Relaxed structures: P63mc BeO(11-20) on F-43m SiC(110)

2 cells of BeO(11-20) on 3 of SiC(110), with [0001] along [001]; the film is strained by −0.4% and −0.9% in the plane and +0.4% along its normal. The learned potential PET-MAD placed the film on the substrate, for up to three pairs of terminations. DFT then relaxed up to 6 Å on each side of the interface, with the rest of the substrate held and the rest of the film rigid, and the same atoms of each slab alone.

The strained slab of P63mc BeO(11-20) alone (48 Be and 48 O atoms), relaxed in r2SCAN+rVV10:
96
Lattice="0 4.3503 0 -9.2285 0 0 0 0 28" pbc="T T F"
O -6.064 0.913 6.606
O -1.45 0.913 6.606
O -9.17 3.088 6.606
O -4.556 3.088 6.606
Be -4.702 0.238 6.781
Be -0.088 0.238 6.781
Be -5.918 2.413 6.781
Be -1.304 2.414 6.781
Be -6.862 0.353 7.876
Be -2.248 0.353 7.876
O -8.394 0.883 7.914
O -3.78 0.882 7.914
Be -8.372 2.528 7.876
Be -3.758 2.528 7.876
O -6.84 3.058 7.913
O -2.226 3.058 7.914
Be -9.158 0.348 9.291
Be -4.543 0.348 9.291
O -6.089 0.879 9.277
O -1.475 0.88 9.277
Be -6.077 2.523 9.291
Be -1.463 2.523 9.291
O -9.145 3.054 9.277
O -4.531 3.055 9.277
Be -6.847 0.349 10.62
Be -2.233 0.349 10.621
O -8.39 0.881 10.625
O -3.776 0.881 10.625
Be -8.387 2.524 10.621
Be -3.773 2.524 10.62
O -6.844 3.056 10.625
O -2.23 3.056 10.625
Be -9.154 0.347 11.971
Be -4.54 0.347 11.971
O -6.085 0.88 11.971
O -1.471 0.88 11.971
Be -6.078 2.522 11.971
Be -1.464 2.522 11.971
O -9.151 3.056 11.971
O -4.537 3.056 11.971
Be -6.847 0.347 13.321
Be -2.233 0.347 13.321
O -8.392 0.88 13.321
O -3.778 0.88 13.321
Be -8.385 2.522 13.321
Be -3.771 2.522 13.321
O -6.844 3.056 13.321
O -2.229 3.056 13.321
Be -9.154 0.347 14.672
Be -4.54 0.347 14.672
O -6.085 0.88 14.671
O -1.471 0.88 14.671
Be -6.078 2.522 14.672
Be -1.464 2.522 14.672
O -9.151 3.056 14.672
O -4.537 3.056 14.672
Be -6.847 0.347 16.022
Be -2.233 0.347 16.022
O -8.392 0.88 16.022
O -3.778 0.88 16.022
Be -8.385 2.522 16.022
Be -3.771 2.522 16.022
O -6.844 3.056 16.022
O -2.229 3.056 16.022
Be -9.154 0.347 17.372
Be -4.54 0.347 17.372
O -6.085 0.88 17.372
O -1.471 0.88 17.372
Be -6.078 2.522 17.372
Be -1.464 2.522 17.372
O -9.151 3.056 17.372
O -4.537 3.056 17.372
Be -6.853 0.344 18.698
Be -2.239 0.344 18.698
O -8.396 0.88 18.715
O -3.782 0.88 18.715
Be -8.383 2.52 18.699
Be -3.768 2.52 18.699
O -6.839 3.054 18.715
O -2.224 3.054 18.715
Be -9.172 0.353 20.107
Be -4.557 0.353 20.107
O -6.089 0.885 20.074
O -1.475 0.885 20.074
Be -6.065 2.528 20.107
Be -1.45 2.528 20.107
O -9.149 3.061 20.074
O -4.534 3.061 20.074
Be -7.012 0.243 21.202
Be -2.398 0.243 21.202
Be -8.223 2.418 21.2
Be -3.609 2.418 21.2
O -8.374 0.917 21.382
O -3.76 0.917 21.382
O -6.861 3.092 21.385
O -2.247 3.092 21.385
